Relaxed surfaces of ScTe (P63/mmc)

Miller indices refer to the conventional cell with roughly a = 4.2 Å, c = 6.9 Å. A slab's termination, or an adsorbate's site, needn't be the most stable one. Unless it was free, the lattice is the bulk crystal's, which may come from another functional.

A (10-12) slab (12 Sc and 12 Te atoms), relaxed in r2SCAN+rVV10:
24
Lattice="4.1159 0 0 0 9.9227 0 0 0 28.1234" pbc="T T F"
Te 2.058 0.257 7.367
Sc 0 2.237 8.006
Te 2.058 4.439 7.982
Sc 2.058 7.346 8.152
Te 0 7.783 10.043
Sc 0 4.877 10.124
Sc 2.058 9.868 10.298
Te 0 1.978 10.807
Te 2.058 5.109 12.308
Sc 2.058 2.195 12.887
Sc 0 7.128 12.921
Te 2.058 9.215 13.208
Te 0 2.628 14.916
Sc 2.058 4.714 15.203
Sc 0 9.648 15.236
Te 0 6.734 15.815
Te 2.058 9.865 17.316
Sc 0 1.974 17.826
Sc 2.058 6.966 18
Te 2.058 4.059 18.08
Sc 0 4.497 19.971
Te 0 7.404 20.141
Sc 2.058 9.606 20.118
Te 0 1.662 20.757

A (20-23) slab (32 Sc and 32 Te atoms), relaxed in r2SCAN+rVV10:
64
Lattice="8.2317 0 0 2.0579 17.4615 0 0 0 26.1715" pbc="T T F"
Te 2.061 14.291 7.937
Te 6.181 10.228 8.014
Sc 2.081 17.043 7.981
Te 2.044 10.308 8.07
Te 6.164 14.444 8.075
Sc 4.202 12.296 8.346
Sc 8.142 12.312 8.344
Te 6.043 0.729 9.114
Te 2.163 0.745 9.25
Sc 1.896 7.7 9.307
Sc 6.338 7.681 9.311
Te 2.051 4.837 9.425
Te 6.181 4.841 9.41
Sc 8.206 2.692 9.717
Sc 4.138 2.779 9.763
Sc 4.031 15.3 10.024
Sc 8.31 15.3 10.004
Te 4.12 8.351 11.001
Sc 6.15 10.47 11.003
Sc 2.076 10.448 11.055
Te 4.12 12.537 11.138
Te 8.225 12.528 11.132
Te 8.225 8.446 11.24
Sc 4.126 5.523 11.526
Sc 8.223 5.566 11.464
Sc 6.147 0.636 12.027
Te 2.056 15.945 12.142
Te 6.167 15.896 12.081
Sc 2.076 0.623 12.186
Te 8.213 2.72 12.541
Te 4.132 2.73 12.581
Sc 2.057 13.126 13.061
Sc 6.174 13.065 13.11
Te 2.042 6.001 13.59
Te 6.193 6.011 13.63
Sc 4.098 8.107 13.985
Te 6.175 10.247 14.03
Sc 8.259 8.094 14.144
Te 2.065 10.296 14.091
Sc 2.048 3.208 14.645
Sc 6.182 3.164 14.708
Te 6.181 0.284 14.932
Te 4.112 13.655 15.034
Te 8.239 13.664 15.039
Sc 6.156 15.744 15.116
Te 2.054 0.379 15.171
Sc 2.082 15.722 15.169
Sc 4.201 10.891 16.148
Sc 8.153 10.891 16.167
Sc 2.036 5.951 16.408
Sc 6.199 6.038 16.455
Te 4.123 3.893 16.747
Te 8.224 3.889 16.761
Sc 4.278 1.03 16.865
Sc 8.067 1.049 16.861
Te 4.011 7.985 16.921
Te 8.362 8.002 17.058
Sc 4.029 13.896 17.826
Sc 8.322 13.88 17.828
Te 2.068 11.748 18.097
Te 6.188 15.884 18.102
Sc 6.151 9.149 18.191
Te 6.171 11.9 18.234
Te 2.05 15.964 18.157

A (11-24) slab (16 Sc and 16 Te atoms), relaxed in r2SCAN+rVV10:
32
Lattice="7.1289 0 0 0 10.7425 0 0 0 24.1557" pbc="T T F"
Te 1.119 1.762 7.284
Te 6.01 7.133 7.284
Sc 0.119 4.452 7.696
Sc 7.01 9.824 7.696
Te 4.642 0.217 8.686
Te 2.487 5.588 8.686
Sc 3.365 2.818 8.894
Sc 3.764 8.189 8.894
Sc 7.125 1.335 10.003
Sc 0.004 6.706 10.003
Te 5.871 3.978 10.082
Te 1.258 9.349 10.082
Sc 3.551 5.083 11.402
Sc 3.578 10.454 11.402
Te 2.362 2.394 11.492
Te 4.767 7.765 11.492
Te 5.926 0.808 12.663
Te 1.203 6.179 12.663
Sc 0.013 3.49 12.754
Sc 7.116 8.861 12.754
Te 4.822 4.595 14.074
Te 2.307 9.966 14.074
Sc 3.56 1.867 14.152
Sc 3.568 7.239 14.152
Sc 6.93 0.384 15.262
Sc 0.199 5.755 15.262
Te 1.078 2.985 15.47
Te 6.051 8.356 15.47
Sc 3.446 4.121 16.459
Sc 3.683 9.492 16.459
Te 4.683 1.44 16.872
Te 2.446 6.811 16.872

A (20-21) slab (28 Sc and 28 Te atoms), relaxed in r2SCAN+rVV10:
56
Lattice="8.2317 0 0 2.0579 14.257 0 0 0 26.9794" pbc="T T F"
Te 2.043 5.382 7.523
Te 6.188 5.381 7.531
Sc 0.003 0.016 8.105
Sc 8.23 3.461 8.493
Sc 4.115 3.566 8.491
Te 2.158 1.487 8.974
Te 6.068 1.478 8.953
Te 2.063 11.699 9.077
Sc 4.113 6.581 9.224
Te 6.172 11.931 9.174
Sc 8.236 6.545 9.258
Sc 8.145 10.036 10.142
Sc 4.205 10.029 10.155
Te 6.18 8.006 10.747
Te 2.053 8.065 10.721
Sc 4.027 13.349 10.714
Sc 8.324 13.348 10.713
Te 4.115 4.444 11.164
Te 8.232 4.397 11.169
Sc 2.084 2.442 11.795
Sc 6.147 2.434 11.77
Te 4.115 0.403 12.411
Te 8.234 0.477 12.432
Sc 2.049 5.84 12.633
Sc 6.183 5.804 12.671
Te 4.114 11.119 12.756
Te 8.233 11.116 12.751
Sc 2.059 9.126 13.493
Sc 6.172 9.14 13.487
Te 4.117 7.148 14.224
Te 8.23 7.151 14.228
Sc 6.183 12.426 14.346
Sc 2.048 12.462 14.309
Te 6.172 3.533 14.548
Te 2.059 3.606 14.568
Sc 4.09 1.567 15.184
Sc 8.259 1.576 15.209
Te 4.116 13.823 15.815
Te 8.231 13.869 15.81
Te 2.052 10.261 16.233
Sc 4.205 4.917 16.265
Sc 8.14 4.918 16.266
Te 6.179 10.201 16.258
Sc 4.027 8.238 16.825
Sc 8.318 8.231 16.838
Sc 8.227 11.722 17.721
Te 2.06 6.335 17.805
Sc 4.119 11.686 17.756
Te 6.169 6.567 17.902
Te 4.016 2.522 18.005
Te 8.337 2.531 18.027
Sc 2.058 0.443 18.488
Sc 6.175 0.549 18.487
Sc 6.171 3.993 18.874
Te 2.044 12.885 19.449
Te 6.189 12.885 19.457

A (20-21) slab (14 Sc and 14 Te atoms), relaxed in r2SCAN+rVV10 with the first 9 atoms held:
28
Lattice="4.1159 0 0 2.0579 14.257 0 0 0 26.8356" pbc="T T F"
Sc 2.058 2.45 11.764
Te 4.116 0.483 12.483
Sc 2.058 5.792 12.627
Te 4.116 11.101 12.771
Sc 2.058 9.133 13.49
Te 4.116 7.165 14.209
Sc 2.058 12.475 14.353
Te 2.058 3.527 14.496
Sc 4.116 1.559 15.215
Te 2.058 5.356 7.506
Sc 4.116 0.032 7.716
Sc 4.116 3.456 8.399
Te 2.058 1.462 9.032
Sc 4.116 6.552 9.221
Te 2.058 11.865 9.155
Sc 4.116 10.031 10.162
Te 2.058 8.036 10.721
Sc 4.116 13.372 10.766
Te 4.116 4.41 11.109
Te 4.116 13.843 15.825
Sc 4.116 4.906 16.178
Te 2.058 10.209 16.276
Sc 4.116 8.155 16.852
Te 2.058 6.311 17.759
Sc 4.116 11.735 17.761
Te 4.116 2.582 17.998
Sc 2.058 0.617 18.445
Te 2.058 12.96 19.427

A (30-32) slab (20 Sc and 20 Te atoms), relaxed in r2SCAN+rVV10:
40
Lattice="4.1159 0 0 0 21.8992 0 0 0 26.1343" pbc="T T F"
Te 0 4.161 7.421
Sc 2.058 2.163 8.232
Te 2.058 18.423 8.411
Te 0 0.172 8.483
Sc 0 12.918 8.525
Sc 2.058 5.205 9.204
Sc 0 16.538 9.199
Te 0 10.321 9.482
Te 2.058 14.504 9.6
Sc 0 19.63 10.139
Sc 2.058 8.57 10.576
Te 0 6.552 10.831
Te 2.058 2.939 10.94
Sc 2.058 11.915 11.028
Sc 0 0.919 11.333
Te 0 17.211 11.941
Te 2.058 20.821 11.913
Sc 0 4.199 12.528
Sc 2.058 15.146 12.496
Te 0 13.016 12.927
Te 2.058 9.608 13.207
Sc 0 7.478 13.638
Sc 2.058 18.425 13.606
Te 0 1.803 14.222
Te 2.058 5.413 14.193
Sc 2.058 21.705 14.801
Sc 0 10.708 15.106
Te 0 19.684 15.194
Te 2.058 16.071 15.303
Sc 0 14.054 15.558
Sc 2.058 2.994 15.995
Te 0 8.12 16.535
Te 2.058 12.303 16.653
Sc 2.058 6.086 16.936
Sc 0 17.418 16.93
Sc 2.058 9.706 17.61
Te 2.058 0.553 17.651
Te 0 4.201 17.723
Sc 0 20.46 17.902
Te 2.058 18.463 18.713

A (30-32) slab (30 Sc and 30 Te atoms), relaxed in r2SCAN+rVV10:
60
Lattice="4.1159 0 0 0 21.8992 0 0 0 31.7515" pbc="T T F"
Te 0 4.114 7.416
Sc 2.058 2.128 8.255
Sc 0 13.054 8.288
Te 2.058 18.327 8.432
Te 0 0.135 8.488
Sc 2.058 5.191 9.181
Sc 0 16.44 9.232
Te 0 10.516 9.493
Te 2.058 14.395 9.691
Sc 0 19.581 10.125
Sc 2.058 8.633 10.407
Te 0 6.594 10.755
Te 2.058 2.949 10.957
Sc 2.058 11.919 11.198
Sc 0 0.899 11.334
Te 2.058 20.775 11.899
Te 0 17.236 11.979
Sc 0 4.249 12.542
Sc 2.058 15.186 12.492
Te 0 13.123 13.019
Te 2.058 9.566 13.072
Sc 0 7.517 13.538
Sc 2.058 18.429 13.683
Te 0 1.794 14.182
Te 2.058 5.5 14.215
Sc 2.058 21.672 14.703
Sc 0 10.75 14.777
Te 2.058 15.994 15.311
Te 0 19.683 15.351
Sc 2.058 3.045 15.876
Sc 0 13.995 15.876
Te 0 8.307 16.401
Te 2.058 11.996 16.44
Sc 2.058 6.317 17.049
Sc 0 17.239 16.974
Te 2.058 0.59 17.537
Te 0 4.297 17.57
Sc 2.058 9.561 18.068
Sc 0 20.473 18.214
Te 0 14.866 18.733
Te 2.058 18.423 18.68
Sc 0 1.841 19.209
Sc 2.058 12.803 19.259
Te 0 10.754 19.772
Te 2.058 7.215 19.853
Sc 0 5.192 20.417
Sc 2.058 16.071 20.554
Te 2.058 3.141 20.795
Te 0 21.396 20.997
Sc 2.058 19.356 21.345
Sc 0 8.409 21.627
Te 2.058 13.595 22.06
Te 0 17.473 22.258
Sc 0 11.549 22.519
Sc 2.058 0.899 22.57
Te 0 5.956 23.264
Te 2.058 9.663 23.319
Sc 2.058 3.962 23.497
Sc 0 14.936 23.463
Te 0 1.976 24.335

A (11-22) slab (14 Sc and 14 Te atoms), relaxed in r2SCAN+rVV10:
28
Lattice="7.1289 0 0 0 8.0362 0 0 0 27.2727" pbc="T T F"
Sc 6.817 2.821 7.929
Te 5.884 0.26 8.151
Te 4.656 4.502 8.227
Sc 3.8 1.92 9.383
Sc 7.033 5.91 9.361
Te 2.373 7.442 9.948
Te 1.315 3.432 10.075
Sc 7.111 0.934 10.826
Sc 3.638 4.946 10.955
Te 5.972 6.421 11.923
Te 4.797 2.405 11.961
Sc 3.504 7.887 12.639
Sc 0.093 3.881 12.689
Te 1.156 1.284 13.636
Te 2.45 5.302 13.636
Sc 3.504 2.717 14.633
Sc 0.093 6.723 14.584
Te 4.797 0.163 15.311
Te 5.972 4.183 15.35
Sc 3.638 5.658 16.318
Sc 7.111 1.634 16.446
Te 1.315 7.173 17.198
Te 2.373 3.163 17.324
Sc 3.8 0.648 17.89
Sc 7.033 4.694 17.912
Te 4.656 6.102 19.046
Te 5.884 2.308 19.121
Sc 6.817 7.783 19.344
